Relaxed structures: Cmcm YSi(111) on P4/mmm MnPt(110)

3 cells of YSi(111) on 6 of MnPt(110), with [3-1-2] along [2-21]; the film is strained by −3.1% and −3.9% in the plane and +0.8% along its normal. The learned potential PET-MAD placed the film on the substrate, for up to three pairs of terminations. DFT then relaxed up to 6 Å on each side of the interface, with the rest of the substrate held and the rest of the film rigid, and the same atoms of each slab alone.

The interface (36 Mn, 36 Pt, 30 Si and 30 Y atoms), relaxed in r2SCAN+rVV10:
132
Lattice="3.6488 7.9918 0 -7.2976 7.9918 0 0 0 38.4" pbc="T T F"
Mn 0 1.998 7.164
Pt -1.824 3.996 7.164
Pt 1.824 3.996 7.164
Mn -3.649 5.994 7.164
Mn 0 5.994 7.164
Pt -5.473 7.992 7.164
Pt -1.824 7.992 7.164
Pt 1.824 7.992 7.164
Mn -3.649 9.99 7.164
Mn 0 9.99 7.164
Pt -1.824 11.988 7.164
Mn -3.649 13.986 7.164
Mn 0 0 9.162
Pt -1.824 1.998 9.162
Mn -3.649 3.996 9.162
Mn 0 3.996 9.162
Pt -5.473 5.994 9.162
Pt -1.824 5.994 9.162
Pt 1.824 5.994 9.162
Mn -3.649 7.992 9.162
Mn 0 7.992 9.162
Pt -5.473 9.99 9.162
Pt -1.824 9.99 9.162
Mn -3.649 11.988 9.162
Mn 0 1.998 11.16
Pt -1.824 3.996 11.16
Pt 1.824 3.996 11.16
Mn -3.649 5.994 11.16
Mn 0 5.994 11.16
Pt -5.473 7.992 11.16
Pt -1.824 7.992 11.16
Pt 1.824 7.992 11.16
Mn -3.649 9.99 11.16
Mn 0 9.99 11.16
Pt -1.824 11.988 11.16
Mn -3.649 13.986 11.16
Mn 0.005 3.989 13.137
Mn -3.653 11.99 13.135
Pt -5.47 6.003 13.162
Pt -1.833 6.003 13.156
Pt 1.835 6.006 13.156
Mn -7.287 7.991 13.179
Mn -3.648 7.99 13.154
Mn -0.009 8.003 13.16
Pt -5.472 9.966 13.161
Pt -1.834 9.989 13.154
Pt 1.82 9.984 13.156
Mn -0.008 11.986 13.156
Pt -1.808 3.957 15.127
Mn 0.003 6.018 15.089
Pt -5.468 11.968 15.111
Pt -1.861 11.986 15.114
Mn -0.034 1.971 15.176
Mn -3.622 5.984 15.178
Pt -5.417 7.96 15.198
Pt -1.846 8.049 15.174
Pt 1.814 8.046 15.179
Mn -3.668 9.998 15.192
Mn 0.009 9.991 15.199
Mn -3.649 13.992 15.185
Mn 0.017 3.974 17.035
Mn 0.015 11.879 16.99
Pt -1.708 5.93 17.076
Pt 1.682 6.058 17.089
Mn -0.046 8.143 17.132
Mn -3.591 15.884 17.085
Pt -5.38 5.937 17.208
Pt -5.498 9.988 17.151
Pt -1.957 10.12 17.228
Mn -3.835 12.184 17.223
Mn -3.509 7.898 17.36
Pt -1.795 2.058 17.694
Si -1.864 12.143 18.904
Si 0.457 1.489 19.096
Si -0.734 6.804 19.151
Y -2.781 4.91 19.501
Y 2.009 7.512 19.467
Y -3.975 10.184 19.498
Y 0.742 4.37 19.888
Y -5.477 7.08 19.892
Y -0.569 9.7 19.854
Si -1.47 2.473 20.156
Si -2.716 7.747 20.203
Si -3.845 13.021 20.157
Si 1.597 8.859 21.941
Si -3.29 6.208 21.986
Si -4.46 11.52 21.987
Y 0.713 1.625 22.073
Y -0.515 6.936 22.078
Y -1.706 12.261 22.064
Y -1.911 3.751 22.764
Y -3.121 9.082 22.787
Y -4.334 14.393 22.761
Si 0.833 4.526 22.922
Si -5.267 7.194 22.943
Si -0.386 9.845 22.933
Si 0.298 2.917 24.73
Si -0.919 8.245 24.73
Si -2.135 13.573 24.73
Y -3.028 6.338 24.913
Y 1.837 9.002 24.913
Y -4.244 11.666 24.913
Y 0.438 5.827 25.54
Y -5.643 8.491 25.54
Y -0.778 11.155 25.54
Si -1.671 3.918 25.719
Si -2.887 9.246 25.719
Si -4.103 14.574 25.719
Si -3.41 7.663 27.493
Si 1.455 10.327 27.493
Si -4.626 12.991 27.493
Y 0.554 3.094 27.676
Y -0.662 8.422 27.676
Y -1.879 13.75 27.676
Y -2.057 5.239 28.301
Y 2.808 7.903 28.301
Y -3.273 10.567 28.301
Si 0.691 5.992 28.483
Si -5.39 8.656 28.483
Si -0.525 11.32 28.483
Si 0.154 4.435 30.334
Si -5.928 7.099 30.334
Si -1.063 9.763 30.334
Y -1.923 2.47 30.407
Y -3.139 7.798 30.407
Y -4.356 13.126 30.407
Y 0.277 7.251 31.071
Y -5.805 9.915 31.071
Y -0.94 12.579 31.071
Si -1.867 5.295 31.305
Si 2.998 7.959 31.305
Si -3.084 10.623 31.305

The strained slab of Cmcm YSi(111) alone (30 Si and 30 Y atoms), relaxed in r2SCAN+rVV10:
60
Lattice="3.6488 7.9918 0 -7.2976 7.9918 0 0 0 25.6" pbc="T T F"
Si 0.12 2.176 6.67
Si -1.096 7.504 6.67
Si -2.312 12.832 6.67
Y -3.2 5.519 6.905
Y 1.665 8.183 6.905
Y -4.416 10.847 6.905
Y 0.191 4.973 7.582
Y -5.89 7.637 7.582
Y -1.025 10.3 7.582
Si -1.894 2.992 7.652
Si -3.11 8.32 7.652
Si -4.326 13.648 7.652
Si -3.639 6.747 9.52
Si 1.226 9.411 9.52
Si -4.855 12.075 9.52
Y 0.317 2.188 9.677
Y -0.899 7.516 9.677
Y -2.115 12.844 9.677
Y -2.289 4.324 10.312
Y 2.576 6.988 10.312
Y -3.506 9.652 10.312
Si 0.455 5.095 10.499
Si -5.627 7.759 10.499
Si -0.761 10.423 10.499
Si -0.09 3.501 12.3
Si -1.306 8.829 12.3
Si -2.523 14.157 12.3
Y -3.416 6.922 12.484
Y 1.449 9.586 12.484
Y -4.632 12.25 12.484
Y 0.05 6.411 13.11
Y -6.031 9.075 13.11
Y -1.166 11.738 13.11
Si -2.058 4.502 13.29
Si 2.807 7.166 13.29
Si -3.274 9.83 13.29
Si -2.582 2.919 15.064
Si 2.284 5.583 15.064
Si -3.798 8.246 15.064
Y 0.166 3.678 15.247
Y -1.05 9.006 15.247
Y -2.267 14.334 15.247
Y -2.445 5.822 15.871
Y 2.42 8.486 15.871
Y -3.661 11.15 15.871
Si 0.304 6.576 16.053
Si -5.778 9.24 16.053
Si -0.913 11.904 16.053
Si -0.234 5.019 17.904
Si -6.315 7.683 17.904
Si -1.45 10.347 17.904
Y -2.311 3.054 17.977
Y 2.554 5.718 17.977
Y -3.527 8.382 17.977
Y 1.105 2.507 18.642
Y -0.111 7.835 18.642
Y -1.327 13.162 18.642
Si -2.255 5.879 18.876
Si 2.61 8.543 18.876
Si -3.471 11.207 18.876
